Relaxed surfaces of CoGa5B6O18 (P-1)

Miller indices refer to the conventional cell with roughly a = 7.9 Å, b = 7.9 Å, c = 5.4 Å, alpha = 104.1°, beta = 60.8°, gamma = 120.0°. A slab's termination, or an adsorbate's site, needn't be the most stable one. Unless it was free, the lattice is the bulk crystal's, which may come from another functional.

A (11-1) slab with H2O added as an adsorbate (18 B, 3 Co, 15 Ga, 2 H and 55 O atoms), relaxed in r2SCAN with the first 30 atoms held:
93
Lattice="8.398 0 0 -0.9898 11.4772 0 0 0 20.9414" pbc="T T F"
O 6.791 0.133 5.8
O 0.824 3.918 5.787
O 7.142 7.12 5.789
O 3.335 7.73 5.796
O 1.181 11.003 5.793
O 4.708 3.311 5.859
O 2.756 2.057 6.445
O -0.713 9.698 6.447
O 3.705 10.016 6.43
B 6.388 1.206 6.502
O 7.115 2.399 6.512
B 3.534 3.22 6.509
B 0.469 5.005 6.5
O 5.23 5.831 6.504
O 1.232 6.185 6.457
B 6.004 7.01 6.492
B 2.961 8.828 6.474
B 0.05 10.867 6.504
Ga 3.646 0.244 6.671
Ga 0.759 2.299 6.693
Co 6.154 4.098 6.672
Ga 3.233 6.106 6.699
Ga 0.198 7.887 6.671
Ga 5.723 9.956 6.677
O 5.257 1.127 7.342
O 3.074 4.268 7.333
O 5.562 8.081 7.309
O 1.822 8.804 7.318
O 0.62 0.436 7.37
O 7.768 4.98 7.375
O 5.56 3.717 8.397
O 0.913 2.951 8.486
O 3.331 6.804 8.49
O -0.352 7.56 8.475
O 5.867 10.615 8.489
O 2.106 11.351 8.474
Co 8.396 0.01 9.21
B 2.691 0.948 9.217
O 7.426 1.685 9.23
Ga 5.434 1.91 9.209
O 3.448 2.094 9.244
B -0.233 2.842 9.222
Ga 2.484 3.835 9.248
B 5.184 4.796 9.187
O 1.479 5.536 9.238
Ga 7.897 5.729 9.182
O 5.929 5.94 9.205
Ga 4.914 7.653 9.245
B 7.646 8.638 9.215
O 3.96 9.394 9.215
Ga 1.972 9.572 9.23
O -0.024 9.801 9.201
B 4.715 10.538 9.228
B 2.21 6.687 9.265
O 5.302 0.126 9.985
O 1.54 0.87 9.958
O 7.75 3.919 9.956
O 4.076 4.672 9.976
O 1.812 7.777 10.01
O 6.517 8.513 9.989
O -0.334 6.487 11.026
O 4.312 7.206 11.047
O 6.774 11.076 11.045
O 5.589 2.66 11.129
O 1.843 3.411 11.147
O 2.135 10.366 11.105
Co 1.256 7.418 11.734
Ga 6.633 9.251 11.722
Ga 1.706 1.536 11.764
Ga 7.224 3.544 11.754
Ga 3.765 11.179 11.78
B 7.346 0.622 11.931
Ga 4.167 5.44 11.857
O 2.153 5.673 11.942
B 7.04 6.343 11.906
O 0.23 9.116 11.909
B 0.996 10.292 11.938
O 3.703 1.465 12.022
O 8.116 1.783 12.01
B 4.448 2.655 11.974
B 1.393 4.489 11.952
O 6.229 5.249 11.975
B 3.96 8.051 12.197
O 4.741 9.324 12.173
O 2.604 8.258 12.542
O 6.221 0.454 12.65
O 0.601 11.362 12.649
O 4.093 3.755 12.661
O 0.253 4.368 12.655
O 6.78 7.461 12.729
O 4.44 6.991 13.327
H 5.943 7.276 13.261
H 3.827 7.035 14.068

A (11-1) slab with H2O added as an adsorbate (18 B, 3 Co, 15 Ga, 2 H and 55 O atoms), relaxed in r2SCAN with the first 30 atoms held:
93
Lattice="8.398 0 0 -0.9898 11.4772 0 0 0 20.9414" pbc="T T F"
O 6.791 0.133 5.8
O 0.824 3.918 5.787
O 7.142 7.12 5.789
O 3.335 7.73 5.796
O 1.181 11.003 5.793
O 4.708 3.311 5.859
O 2.756 2.057 6.445
O -0.713 9.698 6.447
O 3.705 10.016 6.43
B 6.388 1.206 6.502
O 7.115 2.399 6.512
B 3.534 3.22 6.509
B 0.469 5.005 6.5
O 5.23 5.831 6.504
O 1.232 6.185 6.457
B 6.004 7.01 6.492
B 2.961 8.828 6.474
B 0.05 10.867 6.504
Ga 3.646 0.244 6.671
Ga 0.759 2.299 6.693
Co 6.154 4.098 6.672
Ga 3.233 6.106 6.699
Ga 0.198 7.887 6.671
Ga 5.723 9.956 6.677
O 5.257 1.127 7.342
O 3.074 4.268 7.333
O 5.562 8.081 7.309
O 1.822 8.804 7.318
O 0.62 0.436 7.37
O 7.768 4.98 7.375
O 5.563 3.716 8.386
O 0.9 2.946 8.485
O 3.347 6.809 8.507
O -0.354 7.569 8.495
O 5.864 10.609 8.485
O 2.104 11.344 8.467
Co 8.391 0.002 9.216
B 2.688 0.94 9.207
O 7.415 1.683 9.226
Ga 5.431 1.906 9.192
O 3.441 2.089 9.231
B 8.15 2.841 9.221
Ga 2.461 3.819 9.227
B 5.187 4.798 9.157
O 1.485 5.535 9.236
Ga 7.901 5.747 9.214
O 5.921 5.943 9.198
Ga 4.962 7.671 9.23
O 3.958 9.381 9.209
Ga 1.957 9.559 9.214
O -0.022 9.8 9.215
B 4.716 10.526 9.226
B 2.224 6.68 9.279
B 7.633 8.643 9.256
O 4.066 4.666 9.935
O 5.29 0.129 9.958
O 1.541 0.855 9.954
O 7.739 3.921 9.951
O 6.509 8.537 10.026
O 1.842 7.758 10.052
O 6.765 11.075 11.017
O 5.571 2.655 11.115
O 1.839 3.388 11.124
O -0.359 6.462 11.06
O 4.32 7.203 11.125
O 2.145 10.346 11.08
Ga 1.683 1.518 11.744
Ga 4.165 5.36 11.739
Ga 3.75 11.219 11.743
Ga 7.2 3.591 11.753
Co 1.246 7.356 11.762
B 7.338 0.634 11.858
B 1.396 4.454 11.947
O 2.171 5.629 11.938
B 6.935 6.429 11.931
B 3.849 8.25 11.943
O 0.316 9.044 11.917
Ga 6.642 9.178 11.923
B 1.033 10.228 11.916
O 3.684 1.446 12.009
O 8.119 1.782 11.986
B 4.434 2.637 11.959
O 6.165 5.249 11.956
O 4.611 9.418 12.016
O 6.218 0.491 12.617
O 4.06 3.731 12.642
O 2.675 8.148 12.594
O 0.624 11.307 12.646
O 0.261 4.337 12.653
O 6.583 7.481 12.667
H -0.67 10.652 13.529
O 6.903 10.111 13.68
H 6.175 10.752 13.782

A (11-1) slab with H2O added as an adsorbate (18 B, 3 Co, 15 Ga, 2 H and 55 O atoms), relaxed in r2SCAN with the first 30 atoms held:
93
Lattice="8.398 0 0 -0.9898 11.4772 0 0 0 20.9414" pbc="T T F"
O 6.791 0.133 5.8
O 0.824 3.918 5.787
O 7.142 7.12 5.789
O 3.335 7.73 5.796
O 1.181 11.003 5.793
O 4.708 3.311 5.859
O 2.756 2.057 6.445
O -0.713 9.698 6.447
O 3.705 10.016 6.43
B 6.388 1.206 6.502
O 7.115 2.399 6.512
B 3.534 3.22 6.509
B 0.469 5.005 6.5
O 5.23 5.831 6.504
O 1.232 6.185 6.457
B 6.004 7.01 6.492
B 2.961 8.828 6.474
B 0.05 10.867 6.504
Ga 3.646 0.244 6.671
Ga 0.759 2.299 6.693
Co 6.154 4.098 6.672
Ga 3.233 6.106 6.699
Ga 0.198 7.887 6.671
Ga 5.723 9.956 6.677
O 5.257 1.127 7.342
O 3.074 4.268 7.333
O 5.562 8.081 7.309
O 1.822 8.804 7.318
O 0.62 0.436 7.37
O 7.768 4.98 7.375
O 5.554 3.723 8.4
O 0.913 2.951 8.488
O 3.327 6.805 8.498
O -0.336 7.553 8.478
O 5.866 10.612 8.484
O 2.104 11.351 8.469
Co 8.396 0 9.215
B 2.688 0.948 9.212
O 7.429 1.68 9.231
Ga 5.439 1.913 9.2
O 3.445 2.094 9.238
B -0.232 2.839 9.225
B 5.178 4.799 9.197
Ga 7.896 5.729 9.205
O 5.926 5.942 9.203
Ga 4.936 7.65 9.201
B 7.649 8.634 9.206
O 3.955 9.389 9.194
Ga 1.966 9.572 9.221
O -0.018 9.795 9.202
B 4.712 10.535 9.218
Ga 2.485 3.829 9.257
O 1.478 5.532 9.251
B 2.213 6.678 9.283
O 5.299 0.131 9.962
O 1.539 0.859 9.954
O 7.745 3.917 9.957
O 4.073 4.683 9.991
O 1.83 7.765 10.047
O 6.509 8.521 9.954
O 5.588 2.645 11.114
O 1.833 3.391 11.145
O -0.357 6.505 11.059
O 4.31 7.239 11.055
O 2.138 10.336 11.095
O 6.783 11.037 11.068
Ga 6.641 9.177 11.728
Ga 1.678 1.517 11.76
Ga 7.202 3.566 11.758
Co 1.237 7.377 11.756
Ga 3.752 11.242 11.754
B 7.351 0.6 11.938
Ga 4.169 5.401 11.918
B 6.949 6.442 11.922
B 3.856 8.28 11.861
O 0.272 9.072 11.932
B 1.007 10.267 11.933
O 3.695 1.432 11.989
O 8.114 1.768 11.998
B 4.445 2.621 11.955
B 1.381 4.462 11.956
O 6.201 5.269 11.96
O 2.142 5.647 11.952
O 4.647 9.425 11.986
O 2.698 8.173 12.565
O 0.609 11.337 12.64
O 6.221 0.459 12.652
O 4.076 3.693 12.652
O 0.244 4.344 12.66
O 6.573 7.529 12.66
H 5.205 6.843 13.615
O 4.374 6.316 13.717
H 3.645 6.959 13.801

A (11-1) slab with H2O added as an adsorbate (18 B, 3 Co, 15 Ga, 2 H and 55 O atoms), relaxed in r2SCAN with the first 30 atoms held:
93
Lattice="8.398 0 0 -0.9898 11.4772 0 0 0 20.9414" pbc="T T F"
O 6.791 0.133 5.8
O 0.824 3.918 5.787
O 7.142 7.12 5.789
O 3.335 7.73 5.796
O 1.181 11.003 5.793
O 4.708 3.311 5.859
O 2.756 2.057 6.445
O -0.713 9.698 6.447
O 3.705 10.016 6.43
B 6.388 1.206 6.502
O 7.115 2.399 6.512
B 3.534 3.22 6.509
B 0.469 5.005 6.5
O 5.23 5.831 6.504
O 1.232 6.185 6.457
B 6.004 7.01 6.492
B 2.961 8.828 6.474
B 0.05 10.867 6.504
Ga 3.646 0.244 6.671
Ga 0.759 2.299 6.693
Co 6.154 4.098 6.672
Ga 3.233 6.106 6.699
Ga 0.198 7.887 6.671
Ga 5.723 9.956 6.677
O 5.257 1.127 7.342
O 3.074 4.268 7.333
O 5.562 8.081 7.309
O 1.822 8.804 7.318
O 0.62 0.436 7.37
O 7.768 4.98 7.375
O 5.57 3.711 8.387
O 0.897 2.954 8.487
O 3.336 6.805 8.506
O -0.34 7.559 8.479
O 5.861 10.618 8.487
O 2.105 11.341 8.476
Co 8.393 0.005 9.219
B 2.689 0.94 9.212
O 7.419 1.686 9.236
Ga 5.43 1.903 9.201
O 3.441 2.093 9.232
B -0.244 2.844 9.232
Ga 2.462 3.828 9.221
B 5.192 4.793 9.157
O 1.481 5.546 9.249
Ga -0.49 5.745 9.216
O 5.926 5.939 9.2
Ga 4.934 7.66 9.201
B 7.646 8.639 9.212
O 3.958 9.387 9.208
O -0.023 9.8 9.209
B 4.711 10.535 9.228
B 2.211 6.707 9.293
Ga 1.964 9.554 9.254
O 4.07 4.664 9.934
O 5.293 0.132 9.972
O 1.537 0.864 9.953
O 7.748 3.926 9.97
O 6.502 8.526 9.956
O 1.835 7.775 10.065
O 5.579 2.675 11.122
O 1.833 3.384 11.13
O -0.386 6.495 11.067
O 4.338 7.204 11.109
O 2.13 10.355 11.12
O 6.78 11.062 11.066
Ga 4.161 5.369 11.733
Ga 6.637 9.197 11.736
Ga 1.683 1.515 11.76
Ga 7.204 3.585 11.764
Ga 3.751 11.226 11.769
B 7.344 0.623 11.935
B 1.422 4.454 11.941
O 2.188 5.624 11.921
B 6.901 6.472 11.908
Co 1.233 7.36 11.858
B 3.872 8.257 11.931
O 3.697 1.463 12.01
O 8.107 1.797 11.999
B 4.44 2.649 11.966
O 6.165 5.283 11.991
O 0.254 9.098 11.958
O 4.658 9.425 11.979
B 0.998 10.278 11.959
O 6.216 0.479 12.649
O 4.065 3.747 12.646
O 2.725 8.183 12.605
O 0.284 4.363 12.675
O 6.561 7.555 12.655
O 0.6 11.361 12.658
H 0.464 5.952 13.577
O 0.626 6.926 13.625
H -0.263 7.334 13.687

A (11-1) slab with NH3 added as an adsorbate (18 B, 3 Co, 15 Ga, 3 H, 1 N and 54 O atoms), relaxed in r2SCAN with the first 30 atoms held:
94
Lattice="8.398 0 0 -0.9898 11.4772 0 0 0 20.9414" pbc="T T F"
O 6.791 0.133 5.8
O 0.824 3.918 5.787
O 7.142 7.12 5.789
O 3.335 7.73 5.796
O 1.181 11.003 5.793
O 4.708 3.311 5.859
O 2.756 2.057 6.445
O -0.713 9.698 6.447
O 3.705 10.016 6.43
B 6.388 1.206 6.502
O 7.115 2.399 6.512
B 3.534 3.22 6.509
B 0.469 5.005 6.5
O 5.23 5.831 6.504
O 1.232 6.185 6.457
B 6.004 7.01 6.492
B 2.961 8.828 6.474
B 0.05 10.867 6.504
Ga 3.646 0.244 6.671
Ga 0.759 2.299 6.693
Co 6.154 4.098 6.672
Ga 3.233 6.106 6.699
Ga 0.198 7.887 6.671
Ga 5.723 9.956 6.677
O 5.257 1.127 7.342
O 3.074 4.268 7.333
O 5.562 8.081 7.309
O 1.822 8.804 7.318
O 0.62 0.436 7.37
O 7.768 4.98 7.375
O 5.575 3.715 8.384
O 0.877 2.961 8.5
O 3.332 6.81 8.501
O -0.333 7.544 8.482
O 5.866 10.616 8.483
O 2.11 11.343 8.465
Co 0 0 9.211
B 2.692 0.943 9.201
Ga 5.443 1.914 9.208
O 3.441 2.091 9.222
Ga 2.455 3.816 9.224
B 5.195 4.795 9.152
O 1.476 5.538 9.243
Ga 7.898 5.71 9.244
O 5.927 5.943 9.197
Ga 4.943 7.663 9.193
B -0.745 8.629 9.204
O 3.96 9.387 9.197
Ga 1.968 9.57 9.225
O -0.015 9.792 9.197
B 4.715 10.534 9.221
O 7.422 1.677 9.253
B 8.145 2.849 9.278
B 2.21 6.685 9.278
O 1.544 0.855 9.944
O 4.067 4.678 9.918
O 6.508 8.527 9.949
O 5.304 0.129 9.968
O 7.733 3.91 10.037
O 1.84 7.769 10.049
O 5.545 2.674 11.074
O 1.866 3.399 11.117
O -0.364 6.514 11.078
O 4.336 7.24 11.09
O 2.154 10.35 11.091
O 6.793 11.029 11.062
Ga 1.69 1.512 11.744
Ga 4.177 5.394 11.703
Ga 6.654 9.185 11.732
Co 1.259 7.386 11.763
Ga 3.767 11.235 11.753
B 7.389 0.599 11.925
B 4.42 2.656 11.908
B 1.438 4.477 11.932
O 2.207 5.663 11.907
B 6.927 6.506 11.94
B 3.874 8.276 11.922
O 0.301 9.076 11.928
B 1.032 10.266 11.938
O 3.696 1.458 12.013
O 8.166 1.745 11.995
Ga 7.168 3.582 11.951
O 6.151 5.344 11.982
O 4.649 9.44 11.996
O 6.249 0.477 12.649
O 4.061 3.753 12.615
O 2.706 8.171 12.583
O 0.636 11.336 12.649
O 0.33 4.377 12.665
O 6.587 7.591 12.669
N 6.537 3.114 13.833
H 6.391 2.104 13.871
H 5.671 3.588 14.073
H 7.281 3.383 14.466

A (11-1) slab with NH3 added as an adsorbate (18 B, 3 Co, 15 Ga, 3 H, 1 N and 54 O atoms), relaxed in r2SCAN with the first 30 atoms held:
94
Lattice="8.398 0 0 -0.9898 11.4772 0 0 0 20.9414" pbc="T T F"
O 6.791 0.133 5.8
O 0.824 3.918 5.787
O 7.142 7.12 5.789
O 3.335 7.73 5.796
O 1.181 11.003 5.793
O 4.708 3.311 5.859
O 2.756 2.057 6.445
O -0.713 9.698 6.447
O 3.705 10.016 6.43
B 6.388 1.206 6.502
O 7.115 2.399 6.512
B 3.534 3.22 6.509
B 0.469 5.005 6.5
O 5.23 5.831 6.504
O 1.232 6.185 6.457
B 6.004 7.01 6.492
B 2.961 8.828 6.474
B 0.05 10.867 6.504
Ga 3.646 0.244 6.671
Ga 0.759 2.299 6.693
Co 6.154 4.098 6.672
Ga 3.233 6.106 6.699
Ga 0.198 7.887 6.671
Ga 5.723 9.956 6.677
O 5.257 1.127 7.342
O 3.074 4.268 7.333
O 5.562 8.081 7.309
O 1.822 8.804 7.318
O 0.62 0.436 7.37
O 7.768 4.98 7.375
O 5.551 3.725 8.403
O 0.914 2.952 8.488
O 3.331 6.804 8.5
O -0.338 7.553 8.476
O 5.866 10.613 8.483
O 2.104 11.351 8.467
Co 8.395 0 9.214
B 2.689 0.947 9.21
O 7.428 1.68 9.229
Ga 5.438 1.913 9.197
O 3.445 2.093 9.238
B -0.231 2.839 9.224
B 5.175 4.799 9.205
O 1.478 5.533 9.245
Ga 7.895 5.731 9.206
O 5.924 5.943 9.208
Ga 4.935 7.648 9.208
B 7.647 8.636 9.203
O 3.956 9.388 9.197
Ga 1.965 9.572 9.22
O -0.02 9.796 9.198
B 4.713 10.533 9.218
Ga 2.487 3.832 9.259
B 2.214 6.677 9.281
O 5.301 0.13 9.962
O 1.538 0.859 9.951
O 7.746 3.917 9.957
O 4.072 4.683 10.003
O 1.83 7.766 10.04
O 6.507 8.524 9.952
O 5.587 2.644 11.111
O 1.833 3.389 11.144
O -0.359 6.499 11.052
O 4.315 7.24 11.073
O 2.137 10.343 11.089
O 6.782 11.035 11.068
Co 1.231 7.381 11.747
Ga 6.641 9.174 11.729
Ga 1.676 1.514 11.755
Ga 7.2 3.571 11.753
Ga 3.755 11.234 11.752
B 7.351 0.599 11.937
Ga 4.161 5.421 11.943
O 2.124 5.645 11.939
B 6.951 6.447 11.927
B 3.851 8.281 11.878
O 0.275 9.078 11.923
B 1.01 10.269 11.931
O 3.697 1.425 11.985
O 8.113 1.767 11.996
B 4.448 2.611 11.952
B 1.373 4.46 11.95
O 6.211 5.268 11.978
O 4.644 9.428 11.997
O 2.685 8.182 12.557
O 0.612 11.338 12.644
O 6.221 0.461 12.653
O 4.087 3.677 12.663
O 0.245 4.331 12.67
O 6.597 7.539 12.659
N 4.302 6.199 13.827
H 5.146 6.778 13.852
H 3.501 6.77 14.079
H 4.401 5.423 14.473

A (11-1) slab with NH3 added as an adsorbate (18 B, 3 Co, 15 Ga, 3 H, 1 N and 54 O atoms), relaxed in r2SCAN with the first 30 atoms held:
94
Lattice="8.398 0 0 -0.9898 11.4772 0 0 0 20.9414" pbc="T T F"
O 6.791 0.133 5.8
O 0.824 3.918 5.787
O 7.142 7.12 5.789
O 3.335 7.73 5.796
O 1.181 11.003 5.793
O 4.708 3.311 5.859
O 2.756 2.057 6.445
O -0.713 9.698 6.447
O 3.705 10.016 6.43
B 6.388 1.206 6.502
O 7.115 2.399 6.512
B 3.534 3.22 6.509
B 0.469 5.005 6.5
O 5.23 5.831 6.504
O 1.232 6.185 6.457
B 6.004 7.01 6.492
B 2.961 8.828 6.474
B 0.05 10.867 6.504
Ga 3.646 0.244 6.671
Ga 0.759 2.299 6.693
Co 6.154 4.098 6.672
Ga 3.233 6.106 6.699
Ga 0.198 7.887 6.671
Ga 5.723 9.956 6.677
O 5.257 1.127 7.342
O 3.074 4.268 7.333
O 5.562 8.081 7.309
O 1.822 8.804 7.318
O 0.62 0.436 7.37
O 7.768 4.98 7.375
O 5.569 3.713 8.387
O 0.896 2.954 8.487
O 3.338 6.802 8.505
O -0.342 7.557 8.479
O 5.861 10.619 8.486
O 2.106 11.338 8.476
Co 8.392 0.004 9.217
B 2.689 0.939 9.211
O 7.418 1.688 9.235
Ga 5.429 1.905 9.198
O 3.44 2.092 9.231
B -0.246 2.846 9.23
Ga 2.461 3.83 9.221
B 5.194 4.794 9.158
Ga -0.486 5.749 9.225
O 5.929 5.94 9.206
Ga 4.932 7.659 9.198
B 7.645 8.638 9.211
O 3.959 9.388 9.207
O -0.025 9.8 9.208
B 4.711 10.536 9.226
O 1.482 5.548 9.254
B 2.21 6.712 9.292
Ga 1.963 9.548 9.251
O 4.071 4.664 9.935
O 5.294 0.133 9.97
O 1.537 0.862 9.952
O 7.745 3.928 9.968
O 6.501 8.525 9.953
O 1.827 7.779 10.054
O 5.577 2.676 11.122
O 1.84 3.385 11.127
O -0.381 6.499 11.093
O 4.323 7.206 11.105
O 2.13 10.352 11.125
O 6.778 11.057 11.064
Ga 4.161 5.367 11.729
Ga 6.636 9.193 11.731
Ga 1.678 1.521 11.754
Ga 7.201 3.585 11.762
Ga 3.75 11.23 11.763
B 7.343 0.618 11.932
B 1.415 4.447 11.95
O 2.186 5.617 11.947
B 6.901 6.476 11.929
Co 1.228 7.363 11.886
B 3.877 8.259 11.932
O 3.697 1.462 12.011
O 8.104 1.789 11.994
B 4.44 2.648 11.966
O 6.162 5.285 11.999
O 0.252 9.107 11.97
O 4.654 9.429 11.973
B 0.994 10.286 11.958
O 6.529 7.562 12.649
O 2.741 8.176 12.636
O 6.216 0.473 12.651
O 4.069 3.744 12.652
O 0.278 4.33 12.675
O 0.602 11.369 12.661
N 0.702 7.006 13.685
H 0.512 6.006 13.777
H -0.133 7.538 13.913
H 1.49 7.286 14.26

A (11-1) slab (18 B, 3 Co, 15 Ga and 54 O atoms), relaxed in r2SCAN with the first 30 atoms held:
90
Lattice="8.398 0 0 -0.9898 11.4772 0 0 0 20.9414" pbc="T T F"
O 6.791 0.133 5.8
O 0.824 3.918 5.787
O 7.142 7.12 5.789
O 3.335 7.73 5.796
O 1.181 11.003 5.793
O 4.708 3.311 5.859
O 2.756 2.057 6.445
O -0.713 9.698 6.447
O 3.705 10.016 6.43
B 6.388 1.206 6.502
O 7.115 2.399 6.512
B 3.534 3.22 6.509
B 0.469 5.005 6.5
O 5.23 5.831 6.504
O 1.232 6.185 6.457
B 6.004 7.01 6.492
B 2.961 8.828 6.474
B 0.05 10.867 6.504
Ga 3.646 0.244 6.671
Ga 0.759 2.299 6.693
Co 6.154 4.098 6.672
Ga 3.233 6.106 6.699
Ga 0.198 7.887 6.671
Ga 5.723 9.956 6.677
O 5.257 1.127 7.342
O 3.074 4.268 7.333
O 5.562 8.081 7.309
O 1.822 8.804 7.318
O 0.62 0.436 7.37
O 7.768 4.98 7.375
O 5.565 3.713 8.387
O 0.897 2.95 8.487
O 3.334 6.807 8.505
O -0.337 7.556 8.48
O 5.863 10.615 8.487
O 2.105 11.348 8.47
Co 8.395 0 9.221
B 2.689 0.944 9.213
O 7.42 1.681 9.236
Ga 5.435 1.906 9.206
O 3.444 2.093 9.236
B -0.246 2.841 9.231
Ga 2.461 3.818 9.237
B 5.188 4.795 9.158
O 1.479 5.536 9.246
Ga 7.9 5.739 9.221
O 5.922 5.941 9.196
Ga 4.94 7.66 9.205
B 7.647 8.637 9.21
O 3.957 9.386 9.205
Ga 1.967 9.572 9.236
O -0.018 9.797 9.204
B 4.713 10.534 9.227
B 2.213 6.683 9.283
O 4.067 4.67 9.937
O 5.297 0.13 9.971
O 1.539 0.862 9.954
O 7.737 3.923 9.96
O 6.504 8.528 9.954
O 1.835 7.765 10.053
O 5.579 2.675 11.124
O 1.839 3.397 11.131
O -0.367 6.498 11.066
O 4.326 7.21 11.106
O 2.145 10.351 11.1
O 6.782 11.041 11.071
Ga 4.168 5.372 11.742
Ga 6.643 9.179 11.747
Ga 1.679 1.522 11.764
Ga 7.202 3.591 11.77
Co 1.248 7.38 11.769
Ga 3.756 11.234 11.77
B 7.352 0.61 11.937
B 1.397 4.468 11.949
O 2.172 5.647 11.937
B 6.93 6.474 11.941
B 3.868 8.258 11.932
O 0.287 9.079 11.93
B 1.014 10.271 11.939
O 3.696 1.463 12.011
O 8.115 1.78 11.994
B 4.44 2.651 11.967
O 6.167 5.294 11.984
O 4.645 9.42 11.995
O 6.221 0.474 12.648
O 4.066 3.748 12.646
O 2.694 8.165 12.583
O 0.612 11.345 12.641
O 0.258 4.359 12.651
O 6.576 7.561 12.653
